Relaxed structures from a DFT study of a free-standing 0.48 nm diameter [110] nanowire of Au (Fm-3m); 3 atoms per repeat

They can include metastable forms, forms that only their symmetry keeps from distorting, and reference structures, such as a clean host or a free molecule. Many lattices were held, and may come from another functional.

A wire (3 Au atoms), relaxed in PBEsol:
3
Lattice="2.9184 0 0 0 14.2 0 0 -7.1 12.2976" pbc="T F F"
Au 0 2.535 5.432
Au 1.459 4.864 5.367
Au 1.459 3.251 7.648

A wire (3 Au atoms), relaxed in r2SCAN:
3
Lattice="2.9184 0 0 0 14.2 0 0 -7.1 12.2976" pbc="T F F"
Au 1.459 4.887 5.319
Au 0 2.549 5.441
Au 1.459 3.214 7.686
